Relaxed structures from a DFT study of SiF3CH3 adsorbed on Ru(0001)

They can include metastable forms and reference structures, such as a clean host or a free molecule. Learned potentials proposed many of the starting structures, and made any amorphous part.

A slab (CF3H3Ru64Si), relaxed in rev-vdW-DF2 with the first 32 atoms held:
72
Lattice="10.8425 0 0 -5.4212 9.3898 0 0 0 25" pbc="T T F"
Ru 0 1.565 6
Ru 2.711 1.565 6
Ru 5.421 1.565 6
Ru 8.132 1.565 6
Ru -1.355 3.912 6
Ru 1.355 3.912 6
Ru 4.066 3.912 6
Ru 6.777 3.912 6
Ru -2.711 6.26 6
Ru 0 6.26 6
Ru 2.711 6.26 6
Ru 5.421 6.26 6
Ru -4.066 8.607 6
Ru -1.355 8.607 6
Ru 1.355 8.607 6
Ru 4.066 8.607 6
Ru 1.355 0.783 8.138
Ru 4.066 0.783 8.138
Ru 6.777 0.783 8.138
Ru 9.487 0.783 8.138
Ru 0 3.13 8.138
Ru 2.711 3.13 8.138
Ru 5.421 3.13 8.138
Ru 8.132 3.13 8.138
Ru -1.355 5.477 8.138
Ru 1.355 5.477 8.138
Ru 4.066 5.477 8.138
Ru 6.777 5.477 8.138
Ru -2.711 7.825 8.138
Ru 0 7.825 8.138
Ru 2.711 7.825 8.138
Ru 5.421 7.825 8.138
Ru 0.007 1.561 10.267
Ru 2.718 1.561 10.273
Ru 5.428 1.561 10.27
Ru 8.138 1.56 10.269
Ru -1.348 3.908 10.268
Ru 1.363 3.908 10.271
Ru 4.073 3.908 10.27
Ru 6.782 3.908 10.27
Ru -2.703 6.256 10.268
Ru 0.007 6.256 10.27
Ru 2.718 6.256 10.268
Ru 5.427 6.255 10.269
Ru -4.058 8.603 10.267
Ru -1.348 8.604 10.271
Ru 1.362 8.604 10.268
Ru 4.073 8.603 10.268
Ru 1.35 0.775 12.329
Ru 4.071 0.776 12.339
Ru 6.783 0.781 12.332
Ru 9.492 0.781 12.333
Ru -0.001 3.127 12.331
Ru 2.711 3.133 12.34
Ru 5.431 3.133 12.331
Ru 8.135 3.127 12.333
Ru -1.352 5.476 12.332
Ru 1.357 5.48 12.331
Ru 4.071 5.479 12.332
Ru 6.779 5.476 12.333
Ru -2.711 7.82 12.331
Ru 0.005 7.82 12.332
Ru 2.713 7.823 12.333
Ru 5.425 7.825 12.333
H 0.954 0.542 15.232
F 2.768 3.076 15.347
F 4.05 0.854 15.351
Si 2.924 1.686 16.123
C 1.341 0.772 16.239
H 0.586 1.371 16.767
H -3.942 9.214 16.778
F 3.522 2.034 17.555

A slab (CF3H3Ru64Si), relaxed in rev-vdW-DF2 with the first 32 atoms held:
72
Lattice="10.8425 0 0 -5.4212 9.3898 0 0 0 25" pbc="T T F"
Ru 0 1.565 6
Ru 2.711 1.565 6
Ru 5.421 1.565 6
Ru 8.132 1.565 6
Ru -1.355 3.912 6
Ru 1.355 3.912 6
Ru 4.066 3.912 6
Ru 6.777 3.912 6
Ru -2.711 6.26 6
Ru 0 6.26 6
Ru 2.711 6.26 6
Ru 5.421 6.26 6
Ru -4.066 8.607 6
Ru -1.355 8.607 6
Ru 1.355 8.607 6
Ru 4.066 8.607 6
Ru 1.355 0.783 8.138
Ru 4.066 0.783 8.138
Ru 6.777 0.783 8.138
Ru 9.487 0.783 8.138
Ru 0 3.13 8.138
Ru 2.711 3.13 8.138
Ru 5.421 3.13 8.138
Ru 8.132 3.13 8.138
Ru -1.355 5.477 8.138
Ru 1.355 5.477 8.138
Ru 4.066 5.477 8.138
Ru 6.777 5.477 8.138
Ru -2.711 7.825 8.138
Ru 0 7.825 8.138
Ru 2.711 7.825 8.138
Ru 5.421 7.825 8.138
Ru 0.007 1.561 10.268
Ru 2.717 1.561 10.268
Ru 5.429 1.561 10.267
Ru 8.139 1.562 10.271
Ru -1.348 3.909 10.27
Ru 1.361 3.908 10.269
Ru 4.073 3.909 10.267
Ru 6.784 3.909 10.273
Ru -2.703 6.255 10.27
Ru 0.006 6.255 10.27
Ru 2.718 6.256 10.268
Ru 5.429 6.255 10.271
Ru -4.059 8.603 10.268
Ru -1.349 8.603 10.269
Ru 1.363 8.604 10.268
Ru 4.073 8.604 10.27
Ru 1.358 0.781 12.333
Ru 4.07 0.782 12.332
Ru 6.777 0.778 12.332
Ru 9.492 0.778 12.332
Ru 0.006 3.129 12.332
Ru 2.715 3.128 12.332
Ru 5.416 3.123 12.329
Ru 8.137 3.124 12.34
Ru -1.345 5.48 12.331
Ru 1.358 5.475 12.333
Ru 4.065 5.474 12.331
Ru 6.777 5.481 12.339
Ru -2.706 7.826 12.332
Ru 0.002 7.824 12.333
Ru 2.714 7.823 12.332
Ru 5.423 7.827 12.331
H 5.025 2.933 15.211
F 8.127 3.205 15.362
F 6.869 5.44 15.361
Si 7.002 4.043 16.129
C 5.407 3.146 16.223
H 5.531 2.191 16.752
H 4.655 3.748 16.753
F 7.59 4.375 17.568

A slab (CF3H3Ru64Si), relaxed in rev-vdW-DF2 with the first 32 atoms held:
72
Lattice="10.8425 0 0 -5.4212 9.3898 0 0 0 25" pbc="T T F"
Ru 0 1.565 6
Ru 2.711 1.565 6
Ru 5.421 1.565 6
Ru 8.132 1.565 6
Ru -1.355 3.912 6
Ru 1.355 3.912 6
Ru 4.066 3.912 6
Ru 6.777 3.912 6
Ru -2.711 6.26 6
Ru 0 6.26 6
Ru 2.711 6.26 6
Ru 5.421 6.26 6
Ru -4.066 8.607 6
Ru -1.355 8.607 6
Ru 1.355 8.607 6
Ru 4.066 8.607 6
Ru 1.355 0.783 8.138
Ru 4.066 0.783 8.138
Ru 6.777 0.783 8.138
Ru 9.487 0.783 8.138
Ru 0 3.13 8.138
Ru 2.711 3.13 8.138
Ru 5.421 3.13 8.138
Ru 8.132 3.13 8.138
Ru -1.355 5.477 8.138
Ru 1.355 5.477 8.138
Ru 4.066 5.477 8.138
Ru 6.777 5.477 8.138
Ru -2.711 7.825 8.138
Ru 0 7.825 8.138
Ru 2.711 7.825 8.138
Ru 5.421 7.825 8.138
Ru 0.008 1.561 10.268
Ru 2.718 1.561 10.274
Ru 5.428 1.56 10.27
Ru 8.138 1.56 10.268
Ru -1.347 3.908 10.268
Ru 1.362 3.908 10.271
Ru 4.072 3.908 10.27
Ru 6.783 3.908 10.267
Ru -2.703 6.257 10.268
Ru 0.007 6.256 10.27
Ru 2.718 6.256 10.268
Ru 5.427 6.256 10.268
Ru -4.058 8.604 10.269
Ru -1.348 8.604 10.27
Ru 1.362 8.603 10.268
Ru 4.073 8.603 10.268
Ru 1.351 0.776 12.33
Ru 4.072 0.778 12.339
Ru 6.783 0.782 12.332
Ru 9.49 0.781 12.333
Ru -0.002 3.128 12.331
Ru 2.712 3.133 12.339
Ru 5.431 3.132 12.33
Ru 8.134 3.127 12.332
Ru -1.353 5.476 12.332
Ru 1.357 5.48 12.332
Ru 4.072 5.479 12.332
Ru 6.778 5.476 12.332
Ru -2.71 7.82 12.332
Ru 0.006 7.821 12.332
Ru 2.713 7.823 12.333
Ru 5.424 7.823 12.332
H 5.8 3.372 15.204
F 4.004 0.832 15.367
F 2.702 3.041 15.357
Si 3.844 2.229 16.128
C 5.42 3.159 16.216
H 5.275 4.117 16.736
H 6.183 2.578 16.754
F 3.263 1.894 17.569

A slab (CF3H3Ru64Si), relaxed in rev-vdW-DF2 with the first 32 atoms held:
72
Lattice="10.8425 0 0 -5.4212 9.3898 0 0 0 25" pbc="T T F"
Ru 0 1.565 6
Ru 2.711 1.565 6
Ru 5.421 1.565 6
Ru 8.132 1.565 6
Ru -1.355 3.912 6
Ru 1.355 3.912 6
Ru 4.066 3.912 6
Ru 6.777 3.912 6
Ru -2.711 6.26 6
Ru 0 6.26 6
Ru 2.711 6.26 6
Ru 5.421 6.26 6
Ru -4.066 8.607 6
Ru -1.355 8.607 6
Ru 1.355 8.607 6
Ru 4.066 8.607 6
Ru 1.355 0.783 8.138
Ru 4.066 0.783 8.138
Ru 6.777 0.783 8.138
Ru 9.487 0.783 8.138
Ru 0 3.13 8.138
Ru 2.711 3.13 8.138
Ru 5.421 3.13 8.138
Ru 8.132 3.13 8.138
Ru -1.355 5.477 8.138
Ru 1.355 5.477 8.138
Ru 4.066 5.477 8.138
Ru 6.777 5.477 8.138
Ru -2.711 7.825 8.138
Ru 0 7.825 8.138
Ru 2.711 7.825 8.138
Ru 5.421 7.825 8.138
Ru 0.006 1.561 10.268
Ru 2.719 1.56 10.27
Ru 5.428 1.561 10.27
Ru 8.138 1.561 10.271
Ru -1.349 3.909 10.27
Ru 1.362 3.909 10.268
Ru 4.074 3.908 10.269
Ru 6.783 3.908 10.268
Ru -2.704 6.256 10.268
Ru 0.007 6.257 10.271
Ru 2.717 6.256 10.267
Ru 5.429 6.256 10.268
Ru -4.058 8.603 10.269
Ru -1.348 8.604 10.27
Ru 1.362 8.604 10.273
Ru 4.073 8.604 10.267
Ru 1.358 0.78 12.333
Ru 4.062 0.785 12.33
Ru 6.782 0.785 12.34
Ru 9.494 0.78 12.331
Ru 0.003 3.128 12.332
Ru 2.714 3.129 12.333
Ru 5.422 3.132 12.332
Ru 8.137 3.132 12.332
Ru -1.355 5.473 12.332
Ru 1.361 5.474 12.331
Ru 4.068 5.477 12.333
Ru 6.779 5.476 12.333
Ru -2.711 7.824 12.332
Ru 0 7.818 12.339
Ru 2.721 7.818 12.329
Ru 5.423 7.823 12.333
H 3.105 7.601 15.204
F 6.733 0.759 15.342
F 0.012 7.938 15.385
Si 1.161 8.764 16.129
C 2.74 7.839 16.217
H 3.51 8.434 16.728
H 2.604 6.894 16.763
F 0.597 9.126 17.571

A slab (CF3H3Ru64Si), relaxed in rev-vdW-DF2 with the first 32 atoms held:
72
Lattice="10.8425 0 0 -5.4212 9.3898 0 0 0 25" pbc="T T F"
Ru 0 1.565 6
Ru 2.711 1.565 6
Ru 5.421 1.565 6
Ru 8.132 1.565 6
Ru -1.355 3.912 6
Ru 1.355 3.912 6
Ru 4.066 3.912 6
Ru 6.777 3.912 6
Ru -2.711 6.26 6
Ru 0 6.26 6
Ru 2.711 6.26 6
Ru 5.421 6.26 6
Ru -4.066 8.607 6
Ru -1.355 8.607 6
Ru 1.355 8.607 6
Ru 4.066 8.607 6
Ru 1.355 0.783 8.138
Ru 4.066 0.783 8.138
Ru 6.777 0.783 8.138
Ru 9.487 0.783 8.138
Ru 0 3.13 8.138
Ru 2.711 3.13 8.138
Ru 5.421 3.13 8.138
Ru 8.132 3.13 8.138
Ru -1.355 5.477 8.138
Ru 1.355 5.477 8.138
Ru 4.066 5.477 8.138
Ru 6.777 5.477 8.138
Ru -2.711 7.825 8.138
Ru 0 7.825 8.138
Ru 2.711 7.825 8.138
Ru 5.421 7.825 8.138
Ru 0.006 1.56 10.268
Ru 2.719 1.561 10.269
Ru 5.428 1.561 10.273
Ru 8.138 1.56 10.27
Ru -1.349 3.908 10.267
Ru 1.364 3.908 10.268
Ru 4.073 3.908 10.271
Ru 6.783 3.908 10.27
Ru -2.705 6.255 10.268
Ru 0.008 6.257 10.268
Ru 2.718 6.256 10.27
Ru 5.428 6.256 10.268
Ru -4.059 8.603 10.268
Ru -1.348 8.604 10.269
Ru 1.362 8.604 10.27
Ru 4.073 8.603 10.268
Ru 1.359 0.781 12.333
Ru 4.062 0.776 12.33
Ru 6.783 0.778 12.339
Ru 9.493 0.782 12.332
Ru 0.002 3.127 12.332
Ru 2.709 3.128 12.331
Ru 5.423 3.133 12.339
Ru 8.141 3.132 12.33
Ru -1.354 5.475 12.332
Ru 1.358 5.475 12.332
Ru 4.068 5.48 12.332
Ru 6.782 5.478 12.332
Ru -2.708 7.823 12.332
Ru 0 7.82 12.332
Ru 2.716 7.821 12.332
Ru 5.423 7.822 12.333
H 8.522 3.332 15.223
F 6.695 0.815 15.377
F 5.421 3.041 15.375
Si 6.552 2.211 16.143
C 8.14 3.119 16.235
H 8.895 2.523 16.768
H 8.01 4.076 16.761
F 5.967 1.878 17.583
